Relaxed structures: F-43m BeSe(110) on P-3m1 ZrSe2(0001)

4 cells of BeSe(110) on 6 of ZrSe2(0001), with [1-10] along [11-20]; the film is strained by +4.1% and −4.3% in the plane and +0.7% along its normal. The learned potential PET-MAD placed the film on the substrate, for up to three pairs of terminations. DFT then relaxed up to 6 Å on each side of the interface, with the rest of the substrate held and the rest of the film rigid, and the same atoms of each slab alone.

The strained slab of F-43m BeSe(110) alone (40 Be and 40 Se atoms), relaxed in r2SCAN+rVV10:
80
Lattice="3.7959 0 0 0 19.7241 0 0 0 30.24" pbc="T T F"
Se 0.07 0.685 6.721
Se 0.069 5.616 6.721
Se 0.069 10.547 6.721
Se 0.07 15.478 6.721
Be 1.967 4.665 7.252
Be 1.967 9.596 7.252
Be 1.968 14.528 7.252
Be 1.968 19.459 7.252
Be 0.07 1.839 8.624
Be 0.07 6.77 8.624
Be 0.07 11.701 8.624
Be 0.07 16.632 8.624
Se 1.968 3.066 8.701
Se 1.968 7.997 8.701
Se 1.968 12.928 8.702
Se 1.968 17.859 8.701
Se 0.07 0.611 10.517
Be 1.968 4.32 10.548
Se 0.07 5.542 10.517
Be 1.968 9.251 10.548
Se 0.07 10.473 10.517
Be 1.968 14.182 10.548
Se 0.07 15.404 10.517
Be 1.968 19.113 10.548
Be 0.069 1.847 12.367
Se 1.968 3.063 12.366
Be 0.069 6.778 12.367
Se 1.968 7.994 12.366
Be 0.069 11.709 12.367
Se 1.968 12.925 12.366
Be 0.069 16.64 12.367
Se 1.968 17.856 12.366
Se 0.07 0.598 14.202
Be 1.966 4.312 14.203
Se 0.07 5.529 14.202
Be 1.966 9.243 14.203
Se 0.07 10.46 14.202
Be 1.966 14.174 14.203
Se 0.07 15.391 14.202
Be 1.966 19.105 14.203
Be 0.069 1.847 16.039
Se 1.968 3.063 16.038
Be 0.069 6.778 16.039
Se 1.968 7.994 16.038
Be 0.069 11.709 16.039
Se 1.968 12.925 16.038
Be 0.069 16.64 16.039
Se 1.968 17.856 16.038
Se 0.07 0.598 17.874
Be 1.966 4.312 17.875
Se 0.07 5.529 17.874
Be 1.966 9.243 17.875
Se 0.07 10.46 17.874
Be 1.966 14.174 17.875
Se 0.07 15.391 17.874
Be 1.966 19.105 17.875
Be 0.07 1.854 19.69
Se 1.969 3.073 19.717
Be 0.07 6.785 19.69
Se 1.969 8.004 19.717
Be 0.07 11.716 19.69
Se 1.969 12.935 19.717
Be 0.07 16.647 19.69
Se 1.969 17.866 19.717
Se 0.072 0.601 21.536
Se 0.072 5.532 21.536
Se 0.072 10.463 21.536
Se 0.072 15.394 21.536
Be 1.97 4.302 21.606
Be 1.97 9.233 21.606
Be 1.97 14.164 21.606
Be 1.97 19.095 21.606
Be 0.069 2.219 22.975
Be 0.069 7.15 22.975
Be 0.069 12.081 22.975
Be 0.069 17.012 22.975
Se 1.968 3.159 23.51
Se 1.968 8.09 23.51
Se 1.968 13.021 23.51
Se 1.968 17.952 23.51
